Relaxed structures: Si0.09375Ge0.90625/Si0.59375Ge0.40625 on Si0.5Ge0.5(001)

Each layer is strained to the substrate's lattice, and an alloy is one quasirandom cell.

A superlattice of the two layers (Ge60Si36), relaxed in r2SCAN:
96
Lattice="7.8362 0 0 0 7.8362 0 0 0 33.55" pbc="T T T"
Si 0.023 0.004 0.695
Ge 3.893 0.025 0.729
Ge 3.921 3.894 0.7
Ge 7.832 3.916 0.676
Si 1.926 0 2.093
Ge 5.911 0.034 2.111
Ge 1.952 3.921 2.114
Ge 5.883 3.886 2.135
Ge 1.947 1.929 3.51
Si 5.887 1.954 3.536
Ge 1.952 5.91 3.512
Ge 5.882 5.883 3.527
Ge 3.94 1.951 4.926
Ge 7.813 1.956 4.943
Ge 0.002 5.881 4.961
Ge 3.915 5.886 4.951
Ge 3.922 0.006 6.385
Ge 7.832 0.004 6.389
Ge -0.001 3.915 6.383
Ge 3.918 3.914 6.379
Ge 1.959 0.004 7.816
Ge 5.876 0 7.822
Ge 1.954 3.914 7.822
Ge 5.881 3.919 7.829
Ge 1.954 1.955 9.257
Ge 5.883 1.95 9.263
Ge 1.954 5.882 9.257
Ge 5.882 5.886 9.263
Ge 0.004 1.926 10.709
Ge 3.915 1.954 10.682
Ge 0 5.91 10.716
Ge 3.918 5.882 10.688
Si 0.02 0.005 12.14
Ge 3.895 0.004 12.131
Ge 3.923 3.914 12.109
Ge 7.831 3.913 12.111
Si 1.938 0.003 13.51
Ge 5.899 0.026 13.536
Ge 1.96 3.916 13.53
Ge 5.876 3.891 13.555
Ge 1.961 1.928 14.932
Ge 1.958 5.909 14.925
Si 5.874 1.955 14.952
Ge 5.877 5.88 14.957
Ge 7.81 1.953 16.342
Ge 3.943 1.969 16.366
Ge 0.009 5.883 16.371
Ge 3.908 5.865 16.382
Ge 3.923 0.001 17.814
Ge 7.831 0.008 17.804
Ge 0.004 3.91 17.786
Si 3.914 3.915 17.771
Si 1.989 3.907 19.143
Si 5.848 3.938 19.13
Si 1.955 0.01 19.182
Si 5.881 7.816 19.19
Si 1.965 1.969 20.512
Ge 5.87 1.977 20.53
Si 1.945 5.867 20.475
Si 5.891 5.859 20.506
Si 0.014 5.839 21.835
Si 0.035 1.994 21.871
Si 3.881 1.965 21.892
Ge 3.904 5.87 21.874
Si 3.901 0.025 23.225
Si 0.041 3.926 23.225
Si 3.879 3.892 23.248
Ge 0.016 7.825 23.201
Ge 5.849 0.003 24.598
Si 1.957 3.917 24.623
Ge 5.881 3.914 24.567
Ge 1.987 -0.001 24.654
Si 1.94 1.994 26.004
Ge 5.9 1.969 26.024
Si 1.993 5.84 25.998
Ge 5.841 5.865 26.017
Si 0.033 1.967 27.377
Ge 3.887 1.999 27.413
Si 3.883 5.837 27.405
Ge 0.035 5.87 27.369
Ge 0.021 0.027 28.774
Ge 0.011 3.893 28.791
Si 3.907 3.948 28.818
Ge 3.899 7.804 28.784
Si 5.864 3.94 30.149
Si 5.882 7.816 30.131
Si 1.956 0.001 30.187
Si 1.972 3.919 30.182
Ge 5.872 1.948 31.511
Si 1.963 1.957 31.519
Si 1.927 5.881 31.509
Si 5.911 5.889 31.488
Ge 3.925 5.887 32.846
Si 0.026 1.932 32.875
Si 3.892 1.951 32.872
Si 7.832 5.906 32.872
